Relaxed surfaces of NiAlMg3Mo6N12 (P312)

Miller indices refer to the conventional cell with roughly a = 5.0 Å, c = 10.2 Å. A slab's termination, or an adsorbate's site, needn't be the most stable one. Unless it was free, the lattice is the bulk crystal's, which may come from another functional.

A (0001) slab (2 Al, 6 Mg, 12 Mo, 24 N and 2 Ni atoms, net moment 2.5 μB), relaxed in r2SCAN:
46
Lattice="5.0099 0 0 0 8.6773 0 0 0 24.9042" pbc="T T F"
Ni 2.447 7.16 7.514
Al 2.449 1.482 7.616
N 3.255 0.019 8.482
N 3.303 2.832 8.539
N 0.881 1.447 8.592
N 3.326 5.831 8.583
N 0.883 7.265 8.613
N 0.849 4.332 8.68
Mo 4.183 4.33 9.729
Mo 4.197 1.442 9.796
Mo 1.654 2.911 9.849
Mo 1.664 5.773 9.81
Mo 4.189 7.234 9.774
Mo 1.65 0.003 9.876
N 0.819 1.454 11.136
N 3.356 2.896 11.083
N 0.812 4.344 11.131
N 3.357 5.781 11.075
N 0.815 7.223 11.119
N 3.361 8.674 11.095
Mg 2.515 4.338 12.433
Mg 4.998 5.783 12.45
Mg 2.516 7.233 12.442
Mg 4.999 0 12.471
Mg 2.516 1.444 12.454
Mg 4.999 2.895 12.463
N 1.693 0.005 13.773
N 4.158 1.443 13.829
N 1.69 2.884 13.785
N 4.154 4.335 13.809
N 1.686 5.793 13.768
N 4.158 7.234 13.822
Mo 0.855 4.342 15.028
Mo 0.841 1.434 15.094
Mo 3.326 2.896 15.13
Mo 3.318 5.781 15.108
Mo 0.851 7.25 15.055
Mo 3.332 8.669 15.176
N 1.656 8.671 16.225
N 4.188 1.493 16.321
N 1.622 2.927 16.292
N 1.624 5.786 16.312
N 4.26 4.358 16.422
N 4.212 7.171 16.365
Al 0.056 5.821 17.288
Ni 0.058 2.822 17.39

A (0001) slab (1 Al, 3 Mg, 6 Mo, 12 N and 1 Ni atoms, net moment 0.1 μB), relaxed in r2SCAN with the first 12 atoms held:
23
Lattice="5.0099 0 0 -2.5049 4.3387 0 0 0 23.637" pbc="T T F"
Mo -0.816 1.433 9.819
Mo 1.672 2.915 9.819
Mo -0.856 4.329 9.819
N 3.334 0.003 11.107
N 0.841 1.45 11.107
N 3.34 2.886 11.107
Mg 0 0 12.452
Mg 2.505 1.446 12.452
Mg 0 2.892 12.452
N 1.676 0.003 13.797
N 4.169 1.45 13.797
N 1.67 2.886 13.797
Al 2.505 1.446 7.477
Ni 0 2.892 7.539
N 3.291 0.034 8.517
N 0.889 1.471 8.517
N 3.335 2.833 8.517
Mo 3.34 0 15.147
Mo 0.835 1.446 15.147
Mo -1.67 2.893 15.147
N 1.67 0 16.226
N -0.835 1.446 16.226
N 1.67 2.892 16.226

A (10-13) slab (4 Al, 12 Mg, 24 Mo, 48 N and 4 Ni atoms, net moment 8.4 μB), relaxed in r2SCAN with the first 36 atoms held:
92
Lattice="5.0099 0 0 2.5049 16.6134 0 0 0 25.2524" pbc="T T F"
Mo 3.36 4.837 10.638
N 4.104 6.793 10.697
Ni 5.01 8.682 10.816
N 5.774 10.635 10.884
Mo 6.698 12.51 11.008
N 5.845 14.448 11.114
Mg 5.01 16.422 11.265
N 1.664 1.781 11.418
Mo 0.833 3.729 11.517
N 1.74 5.661 11.595
Al 2.505 7.549 11.715
N 3.339 9.406 11.859
Mo 4.154 11.379 11.905
N 3.346 13.323 12.007
Mg 2.505 15.289 12.164
N 4.181 0.647 12.317
Mo 3.321 2.568 12.437
N 4.176 4.431 12.57
N 5.916 8.368 12.682
Mo 1.672 10.271 12.783
N 5.839 12.19 12.905
Mg 5.01 14.156 13.063
N 4.175 16.12 13.222
Mo 0.856 1.437 13.334
N 1.599 3.394 13.393
Ni 2.505 5.283 13.512
N 3.27 7.236 13.58
Mo 4.193 9.11 13.704
N 3.34 11.049 13.81
Mg 2.505 13.023 13.961
N 6.674 14.995 14.114
Mo 3.338 0.33 14.213
N 4.245 2.262 14.291
Al 5.01 4.15 14.411
N 5.844 6.006 14.556
Mo 1.649 7.98 14.601
N 5.744 15.553 7.267
N 3.393 2.453 7.447
Mo 4.028 0.697 7.643
Mg 2.62 4.57 7.67
N 1.796 6.537 7.811
N 6.553 10.263 7.938
Mo 6.09 8.495 8.18
Ni 2.39 11.995 8.176
N 3.28 13.982 8.241
Mo 4.109 15.839 8.337
N 0.769 1.133 8.357
Mg 4.979 3.268 8.587
N 4.22 5.243 8.701
N 4.324 9.003 8.819
Mo 3.428 7.164 8.885
Al 5.033 10.861 9.141
N 5.827 12.777 9.125
Mo 6.651 14.783 9.163
N 3.281 0.175 9.383
Mg 2.426 2.126 9.433
N 1.676 4.065 9.538
Mo 5.858 6.002 9.697
N 1.751 7.897 9.942
N 3.416 11.733 9.928
Mo 4.169 13.65 10.088
N 3.3 15.574 10.225
Mg 4.997 0.95 10.412
N 4.171 2.906 10.519
N 5.855 9.926 14.71
Mg 5.022 11.888 14.821
N 4.205 13.89 15.014
Mo 3.339 15.806 15.135
N 1.643 1.089 15.279
N 3.305 4.892 15.319
Mo 4.156 6.834 15.526
N 3.34 8.77 15.686
Mg 2.582 10.709 15.796
N 6.744 12.66 15.845
N 4.167 0.022 16.126
Mo 5.876 14.654 16.068
Ni 4.981 2.033 16.227
N 0.616 3.928 16.397
Mo 1.624 5.694 16.352
N 5.796 7.593 16.532
Mg 5.043 9.575 16.644
Al 2.619 0.778 16.876
N 4.241 11.721 16.871
Mo 3.406 13.615 16.893
N 4.269 15.575 17.009
Mo 3.853 4.261 17.081
N 3.272 2.517 17.371
N 3.225 6.308 17.422
Mg 2.389 8.28 17.564
Mo 5.999 12.154 17.589
N 1.616 10.388 17.783
N 6.759 13.942 17.934

A (2-1-12) slab (5 Al, 15 Mg, 30 Mo, 60 N and 5 Ni atoms, net moment 2.9 μB), relaxed in r2SCAN:
115
Lattice="8.6773 0 0 0 11.4756 0 0 0 26.0767" pbc="T T F"
N 8.562 7.317 7.542
N 1.506 9.905 7.812
N 7.152 9.885 7.825
N 1.481 4.076 8.239
Mo 2.988 5.442 8.237
Mo 5.727 5.479 8.248
N 4.347 3.964 8.339
N 7.218 4.073 8.26
Mo 8.647 5.627 8.268
Mg 2.9 2.362 8.41
Mg 5.797 2.358 8.418
N 4.345 0.745 8.521
Mg 0.01 2.447 8.45
Ni 7.078 8.117 8.518
N 1.453 0.895 8.708
N 7.241 0.872 8.693
Al 1.219 8.234 8.678
Mo 0.005 10.831 8.86
Mo 2.799 10.831 8.906
Mo 5.873 10.791 8.91
N 1.624 6.393 9.36
N 4.366 6.278 9.499
N 7.035 6.355 9.486
N 5.867 8.913 9.886
N 0.038 9.013 9.905
N 2.833 8.981 9.861
Mo 1.435 4.444 10.398
Mo 4.341 4.411 10.439
Mo 7.265 4.445 10.418
N 0.013 2.94 10.587
N 2.898 2.921 10.581
N 5.798 2.925 10.577
Mg 4.351 1.325 10.718
Mg 1.45 1.36 10.76
Mg 7.249 1.352 10.754
Ni 2.895 7.1 10.839
Al 5.797 7.095 10.879
N 5.803 11.257 10.944
N 0.012 11.272 10.961
N 2.9 11.27 10.954
Mo 4.34 9.747 11.111
Mo 1.45 9.742 11.198
Mo 7.267 9.736 11.172
N 2.819 5.218 11.705
N 5.831 5.246 11.656
N 0.053 5.2 11.77
N 4.392 7.901 12.041
N 7.16 7.869 12.125
N 1.503 7.838 12.183
Mo 5.782 3.353 12.649
Mo 0.006 3.353 12.671
Mo 2.924 3.355 12.657
N 1.464 1.837 12.832
N 7.234 1.836 12.844
N 4.355 1.834 12.869
Mg 0.01 0.27 13.038
Mg 2.909 0.27 13.038
Mg 5.795 0.27 13.038
Al 1.453 6.008 13.038
Ni 7.255 6.008 13.038
N 1.464 10.179 13.245
N 4.355 10.182 13.207
N 7.234 10.179 13.233
Mo 0.006 8.663 13.406
Mo 2.924 8.66 13.42
Mo 5.782 8.662 13.427
N 1.503 4.177 13.893
N 4.392 4.114 14.036
N 7.16 4.147 13.951
N 0.053 6.815 14.306
N 2.819 6.797 14.372
N 5.831 6.769 14.421
Mo 1.45 2.273 14.879
Mo 7.267 2.28 14.904
Mo 4.34 2.269 14.966
N 0.012 0.743 15.116
N 2.9 0.745 15.123
N 5.803 0.758 15.133
Ni 2.895 4.916 15.238
Al 5.797 4.92 15.198
Mg 1.45 10.655 15.316
Mg 7.249 10.663 15.323
Mg 4.351 10.69 15.359
N 0.013 9.075 15.49
N 2.898 9.094 15.496
N 5.798 9.09 15.499
Mo 4.341 7.604 15.638
Mo 1.435 7.571 15.679
Mo 7.265 7.57 15.659
N 0.038 3.002 16.172
N 2.833 3.035 16.216
N 5.867 3.102 16.191
N 4.366 5.738 16.578
N 7.035 5.661 16.591
N 1.624 5.623 16.716
Mo 0.005 1.184 17.217
Mo 2.799 1.184 17.171
Mo 5.873 1.225 17.167
Al 1.219 3.781 17.399
N 1.453 11.121 17.369
N 7.241 11.143 17.384
Ni 7.078 3.899 17.559
Mg 0.01 9.569 17.626
N 4.345 11.27 17.555
N 4.347 8.051 17.737
Mg 2.9 9.653 17.667
Mg 5.797 9.657 17.659
Mo 8.647 6.389 17.808
Mo 5.727 6.537 17.829
Mo 2.988 6.573 17.84
N 1.481 7.94 17.838
N 7.218 7.943 17.816
N 1.506 2.11 18.265
N 7.152 2.131 18.251
N 8.562 4.698 18.535

A (2-1-13) slab (6 Al, 18 Mg, 36 Mo, 72 N and 6 Ni atoms, net moment 8.7 μB), relaxed in r2SCAN with the first 52 atoms held:
138
Lattice="8.6773 0 0 4.3387 12.7696 0 0 0 26.6751" pbc="T T F"
Mo 2.915 4.338 11.131
Mo 5.772 4.348 11.117
Mo 8.668 4.325 11.149
N 4.38 8.922 11.284
N 7.149 8.881 11.34
N 10.164 8.839 11.399
Ni 7.231 6.873 11.945
Al 10.124 6.873 11.945
N 10.164 4.908 12.492
N 4.38 4.824 12.607
N 7.149 4.865 12.55
Mo 8.668 9.421 12.742
Mo 5.772 9.398 12.774
Mo 11.592 9.408 12.76
N 4.342 10.945 12.837
N 7.224 10.942 12.842
N 10.127 10.938 12.846
Mg 5.785 12.521 12.958
Mg 8.677 12.521 12.958
Mg 11.57 12.521 12.958
N 2.886 1.33 13.075
N 5.788 1.334 13.07
N 8.681 1.327 13.079
Mo 1.433 2.874 13.142
Mo 4.329 2.851 13.174
Mo 7.254 2.864 13.156
N 8.719 7.448 13.309
N 2.811 7.407 13.366
N 5.825 7.364 13.424
Ni 2.892 5.399 13.971
Al 5.785 5.399 13.971
N 5.825 3.433 14.518
N 2.811 3.391 14.576
N 8.719 3.35 14.632
Mo 4.329 7.947 14.767
Mo 7.254 7.934 14.786
Mo 10.111 7.924 14.799
N 5.788 9.464 14.871
N 8.681 9.471 14.862
N 11.563 9.468 14.867
Mg 4.339 11.047 14.983
Mg 7.231 11.047 14.983
Mg 10.124 11.047 14.983
N 5.788 12.629 15.095
N 8.681 12.622 15.105
N 11.563 12.626 15.1
Mo 2.915 1.39 15.181
Mo 5.772 1.4 15.168
Mo 8.668 1.376 15.199
N 4.38 5.974 15.335
N 7.149 5.932 15.391
N 10.164 5.89 15.449
N 10.199 11.496 7.486
N 7.127 11.583 7.506
Ni 7.129 9.639 8.062
Al 10.133 9.709 8.255
N 7.106 7.671 8.447
N 10.223 7.764 8.399
N 8.665 1.059 8.581
Mo 8.668 12.323 8.637
Mo 5.88 12.368 8.723
Mo 11.457 12.376 8.716
N 2.882 1.137 8.776
N 5.796 1.122 8.757
Mg 4.331 2.74 8.833
Mg 1.435 2.769 8.77
Mg 7.251 2.77 8.773
N 4.363 7.652 8.764
N 5.785 4.45 8.917
N 8.693 4.432 8.916
N 2.886 4.458 8.903
Mo 10.071 6.031 9.123
Mo 4.348 5.841 9.217
Mo 7.302 6.011 9.181
N 8.665 10.334 9.309
N 5.815 10.33 9.393
N 11.538 10.335 9.377
Ni 2.935 8.241 9.891
Al 5.753 8.307 9.961
N 8.732 6.337 10.635
N 2.763 6.355 10.589
N 5.85 6.373 10.574
Mo 4.332 10.901 10.719
Mg 8.677 1.236 10.849
Mo 7.242 10.879 10.758
Mo 10.108 10.861 10.781
N 5.788 12.433 10.814
N 8.679 12.411 10.794
N 11.556 12.425 10.807
Mg 2.895 1.245 10.898
Mg 5.779 1.244 10.899
N 1.45 2.827 11.004
N 4.341 2.816 11.025
N 7.228 2.818 11.011
Al 1.434 3.931 15.927
Ni 7.221 3.914 15.937
N 7.15 1.926 16.645
N 1.488 1.966 16.56
N 4.393 1.883 16.699
Mo 2.924 6.439 16.819
Mo 5.769 6.493 16.796
Mo 8.665 6.473 16.812
N 4.322 7.992 16.917
N 7.236 7.994 16.92
N 10.133 7.965 16.937
Mg 5.785 9.518 17.003
Mg 8.68 9.516 17.003
Mg 11.565 9.511 17.003
N 4.347 11.085 17.086
N 7.218 11.112 17.099
N 10.124 11.103 17.103
N 5.82 4.529 17.233
Mo 5.773 12.702 17.215
Mo 8.672 12.657 17.205
Mo 11.585 12.664 17.213
N 2.813 4.375 17.428
N 8.709 4.483 17.372
Al 5.801 2.285 17.993
Ni 2.77 2.472 17.996
N 2.891 0.383 18.64
N 5.789 0.421 18.616
N 8.669 0.219 18.667
Mo 4.408 4.874 18.683
Mo 7.171 4.927 18.729
Mo 10.126 5.016 18.767
N 5.787 6.427 18.938
N 2.921 6.409 18.984
N 8.672 6.456 18.978
Mg 4.337 8.056 19.118
Mg 7.241 8.073 19.115
Mg 10.125 8.068 19.12
Mo 4.335 11.139 19.062
Mo 7.24 11.193 19.06
Mo 10.11 11.181 19.062
N 5.806 9.676 19.245
N 8.683 9.704 19.223
N 11.546 9.678 19.242
N 5.829 3.6 19.426
